Relaxed structures from a DFT study of interstitial F in amorphous In-Ga-Zn oxide (In:Ga:Zn = 1:4:1)

They can include metastable forms and reference structures, such as a clean host or a free molecule. Learned potentials proposed many of the starting structures, and made any amorphous part.

A periodic cell (FGa48In12O102Zn12, charge -1), relaxed in r2SCAN:
175
Lattice="12.9088 0 0 0 12.9088 0 0 0 12.9088" pbc="T T T"
In 2.96 10.254 0.075
O 8.009 1.617 0.153
In 1.231 0.145 0.291
O 10.648 9.434 0.338
Ga 7.263 4.235 0.523
O 6.776 6.068 0.568
O 4.939 10.963 0.574
O 12.436 1.266 0.714
O 0.104 3.691 0.978
Ga 6.279 9.749 0.98
Zn 10.885 0.108 1.146
Ga 0.768 5.411 1.138
O 7.883 10.692 1.168
O 12.804 11.497 1.17
Ga 4.519 12.665 1.159
O 10.092 2.12 1.278
Ga 8.883 6.688 1.294
O 2.729 12.296 1.444
O 3.838 3.006 1.528
O 4.187 6.734 1.474
In 11.884 8.072 1.495
O 8.901 4.856 1.597
Ga 11.746 2.686 2.018
O 6.9 3.172 1.98
O 2.372 9.62 1.966
Ga 8.367 1.912 2.065
O 0.582 6.93 2.135
Ga 5.982 7 2.134
O 7.702 7.795 2.191
O 10.284 7.185 2.42
O 5.41 8.877 2.404
F 7.281 0.507 2.533
Ga 0.823 10.572 2.522
O 9.696 12.597 2.666
O 4.684 0.504 2.817
Ga 2.54 3.168 2.814
O 1.691 4.767 2.848
Ga 8.463 11.194 2.943
In 5.364 2.521 3.114
O 11.359 4.137 3.146
Zn 3.537 5.749 3.074
Ga 3.649 8.973 3.096
O 12.709 9.19 3.153
Ga 9.532 4.418 3.295
O 1.829 1.609 3.407
O 11.903 1.394 3.519
O 5.516 6.06 3.633
Zn 2.878 12.843 3.565
O 8.915 2.676 3.723
O 2.848 7.45 3.842
Ga 0.841 7.751 3.861
O 9.426 9.996 3.932
O 6.902 11.182 3.938
O 1.394 11.604 3.91
In 9.014 7.924 3.994
O 3.913 3.778 4.059
Ga 10.666 0.165 4.167
Zn 0.019 4.731 4.156
Zn 5.777 12.636 4.292
O 8.854 5.715 4.45
Zn 6.144 9.516 4.516
O 4.208 10.061 4.466
Ga 0.452 1.613 4.634
O 11.57 11.586 4.691
O 12.739 6.488 4.815
O 6.158 1.591 4.913
O 7.179 8.011 5.107
Ga 6.001 6.581 5.341
O 4.009 12.73 5.345
O 0.469 3.268 5.385
O 1.383 8.543 5.516
Ga 10.629 10.164 5.529
Ga 0.411 11.422 5.492
In 8.1 1.928 5.554
O 10.439 8.308 5.577
O 9.711 0.605 5.679
Ga 3.888 4.348 5.878
Ga 2.902 7.494 5.866
Ga 3.594 11.012 5.937
O 0.519 0.372 6.006
Ga 11.66 7.102 6.131
O 4.721 7.711 6.073
O 5.595 4.949 6.229
Ga 8.878 5.375 6.249
O 2.607 5.66 6.22
Zn 4.502 1.335 6.532
O 8.231 3.685 6.554
O 12.371 10.22 6.618
O 1.922 10.969 6.646
O 3.111 2.896 6.687
O 10.594 5.697 6.713
O 9.514 10.903 6.889
Ga 1.361 3.41 7.008
O 4.81 10.431 7.196
Ga 1.013 9.381 7.3
O 7.61 6.071 7.439
Ga 9.915 12.656 7.416
O 5.794 2.467 7.593
Ga 6.685 4.138 7.666
O 2.413 8.089 7.731
Zn 5.284 8.584 7.699
Ga 0.385 0.406 7.846
O 0.33 4.684 7.845
O 12.457 7.57 7.788
O 8.562 0.973 8.032
Zn 11.311 4.74 8.157
In 1.451 6.326 8.228
O 11.544 0.071 8.275
O 0.867 2.147 8.314
O 4.451 0.294 8.363
O 10.943 2.936 8.627
In 8.63 10.08 8.643
Ga 5.002 11.503 8.682
O 9.461 8.105 8.756
O 6.95 8.76 8.83
Ga 7.861 7.131 8.908
Ga 9.234 2.407 9.028
O 6.854 11.428 8.988
Ga 11.152 7.498 9.113
Ga 5.155 1.829 9.19
O 8.078 3.774 9.151
O 4.624 7.545 9.22
O 1.494 12.714 9.189
O 5.712 4.557 9.283
O 2.811 5.133 9.328
O 1.29 9.773 9.258
O 9.439 11.857 9.415
Ga 12.505 2.731 9.561
Ga 4.454 5.792 9.68
O 10.907 5.793 9.746
Ga 7.835 12.856 9.691
In 3.009 8.712 9.849
O 4.451 10.356 10.049
Zn 2.174 1.32 10.202
O 6.637 1.349 10.222
Ga 1.071 11.276 10.223
O 3.803 2.332 10.321
O 1.241 7.091 10.326
O 7.377 6.309 10.512
Zn 6.247 9.732 10.544
In 11.001 12.815 10.465
O 9.425 1.425 10.638
Ga 7.094 4.319 10.609
O 11.439 8.366 10.717
O 12.509 1.334 10.794
O 0.377 3.838 10.79
Zn 1.683 5.166 10.897
O 12.294 11.251 10.96
O 8.66 9.761 11.163
O 4.692 6.146 11.536
Ga 0.1 7.738 11.583
O 7.416 12.189 11.557
In 10.621 5.325 11.752
Ga 9.902 8.58 11.77
O 2.018 11.633 11.773
O 8.538 4.14 11.943
Ga 6.341 6.947 11.9
Ga 6.687 0.925 12.041
O 11.063 3.348 11.983
O 3.117 8.461 11.989
O 6.016 3.627 12.062
O 1.906 1.88 12.18
Ga 9.478 2.462 12.256
Ga 12.891 2.667 12.258
O 6.27 8.745 12.286
In 4.006 2.749 12.377
O 9.41 6.943 12.433
Ga 8.678 11.175 12.416
O 10.318 12.033 12.489
Ga 12.019 10.556 12.641
O 5.015 0.893 12.743
O 12.283 6.377 12.707
Ga 3.437 6.801 12.747
O 2.142 5.49 12.759
O 0.357 9.102 12.781

A periodic cell (FGa48In12O102Zn12, charge -1), relaxed in HSE06:
175
Lattice="12.9088 0 0 0 12.9088 0 0 0 12.9088" pbc="T T T"
O 7.99 1.7 0.141
In 2.978 10.263 0.063
In 1.231 0.138 0.289
O 10.66 9.428 0.346
Ga 7.257 4.234 0.504
O 6.774 6.067 0.567
O 4.938 10.972 0.569
O 12.447 1.26 0.726
O 0.111 3.682 0.981
Ga 6.275 9.755 0.967
Zn 10.881 0.105 1.147
Ga 0.759 5.406 1.131
O 7.886 10.675 1.17
O 12.831 11.485 1.156
Ga 4.524 12.672 1.158
O 10.095 2.101 1.27
Ga 8.883 6.684 1.301
O 2.736 12.324 1.439
O 3.836 2.992 1.518
O 4.188 6.754 1.455
In 11.883 8.069 1.505
O 8.909 4.854 1.591
Ga 8.361 1.961 2.047
Ga 11.745 2.675 2.016
O 6.888 3.204 1.984
O 2.398 9.645 1.952
Ga 5.979 6.998 2.129
O 0.545 6.9 2.154
O 7.7 7.768 2.208
O 10.277 7.195 2.422
O 5.415 8.881 2.39
F 7.326 0.527 2.505
Ga 0.841 10.57 2.512
O 9.726 12.554 2.679
O 4.702 0.508 2.811
Ga 2.552 3.164 2.815
O 1.708 4.762 2.836
Ga 8.477 11.177 2.945
Zn 3.518 5.769 3.049
In 5.367 2.521 3.107
O 11.371 4.13 3.135
Ga 3.656 8.977 3.088
O 12.734 9.187 3.136
Ga 9.554 4.44 3.285
O 1.831 1.62 3.425
O 11.899 1.391 3.532
O 5.485 6.071 3.623
Zn 2.878 12.854 3.558
O 8.93 2.703 3.699
O 2.834 7.468 3.827
Ga 0.833 7.747 3.866
O 6.916 11.193 3.933
O 1.389 11.606 3.904
In 9.014 7.914 4.004
O 9.415 9.978 3.953
O 3.924 3.755 4.056
Ga 10.668 0.155 4.176
Zn 0.026 4.736 4.153
Zn 5.793 12.652 4.291
O 8.877 5.712 4.458
Zn 6.161 9.523 4.495
O 4.218 10.058 4.458
Ga 0.448 1.614 4.641
O 11.562 11.582 4.721
O 12.736 6.489 4.827
O 6.191 1.603 4.884
O 7.168 7.996 5.094
Ga 5.977 6.583 5.327
O 4.023 12.733 5.342
O 0.459 3.266 5.388
In 8.118 1.956 5.498
O 1.385 8.533 5.518
Ga 10.627 10.155 5.545
Ga 0.415 11.42 5.489
O 10.443 8.302 5.58
O 9.695 0.612 5.677
Ga 3.885 4.343 5.867
Ga 2.894 7.484 5.862
Ga 3.611 11.013 5.925
O 0.512 0.368 6.011
Ga 11.651 7.089 6.142
O 4.707 7.707 6.071
O 5.59 4.952 6.22
O 2.613 5.657 6.203
Ga 8.875 5.361 6.254
O 8.212 3.675 6.546
Zn 4.462 1.33 6.558
O 12.388 10.215 6.618
O 1.938 10.963 6.622
O 3.091 2.903 6.679
O 10.587 5.683 6.72
O 9.52 10.902 6.907
Ga 1.345 3.413 7.008
O 4.821 10.44 7.188
Ga 1.031 9.388 7.289
O 7.622 6.059 7.447
Ga 9.906 12.66 7.412
O 5.757 2.475 7.603
Ga 6.671 4.132 7.66
O 2.399 8.081 7.73
Zn 5.276 8.588 7.691
Ga 0.363 0.413 7.848
O 0.339 4.699 7.842
O 12.439 7.553 7.796
O 8.569 0.946 8.07
Zn 11.323 4.745 8.17
In 1.444 6.335 8.238
O 11.527 0.074 8.281
O 0.833 2.152 8.308
O 4.453 0.283 8.374
O 10.927 2.949 8.655
In 8.634 10.076 8.651
Ga 5.01 11.497 8.681
O 9.458 8.111 8.763
O 6.956 8.756 8.818
Ga 7.864 7.13 8.902
Ga 9.226 2.394 9.045
O 6.855 11.411 9.015
O 8.051 3.743 9.148
Ga 11.145 7.501 9.122
Ga 5.162 1.811 9.2
O 4.607 7.565 9.218
O 1.312 9.792 9.245
O 1.47 12.728 9.194
O 5.718 4.597 9.271
O 2.808 5.162 9.337
O 9.44 11.831 9.444
Ga 12.483 2.706 9.578
Ga 4.451 5.813 9.678
Ga 7.844 12.836 9.705
O 10.904 5.799 9.758
In 3 8.719 9.847
O 4.441 10.354 10.036
Zn 2.173 1.324 10.212
O 6.638 1.325 10.224
Ga 1.07 11.281 10.222
O 3.817 2.319 10.335
O 1.22 7.096 10.325
O 7.378 6.323 10.511
Zn 6.226 9.702 10.522
In 10.994 12.794 10.475
Ga 7.092 4.337 10.597
O 9.439 1.425 10.655
O 11.432 8.36 10.726
O 12.482 1.321 10.812
O 0.395 3.801 10.787
Zn 1.662 5.169 10.894
O 12.299 11.242 10.964
O 8.666 9.748 11.186
O 4.69 6.172 11.529
Ga 0.086 7.723 11.591
O 7.453 12.209 11.581
In 10.612 5.333 11.753
Ga 9.908 8.576 11.787
O 2.013 11.622 11.777
O 8.54 4.16 11.928
Ga 6.343 6.946 11.905
Ga 6.708 0.93 12.042
O 11.069 3.369 11.999
O 6.008 3.651 12.046
O 3.107 8.478 11.979
O 1.908 1.86 12.182
Ga 9.486 2.483 12.246
Ga 12.891 2.659 12.267
O 6.263 8.744 12.281
In 4.024 2.725 12.38
O 9.416 6.943 12.446
Ga 8.691 11.161 12.424
O 10.327 12.019 12.495
Ga 12.033 10.541 12.643
O 5.041 0.893 12.749
O 12.273 6.365 12.706
Ga 3.432 6.818 12.735
O 2.125 5.527 12.753
O 0.344 9.075 12.793
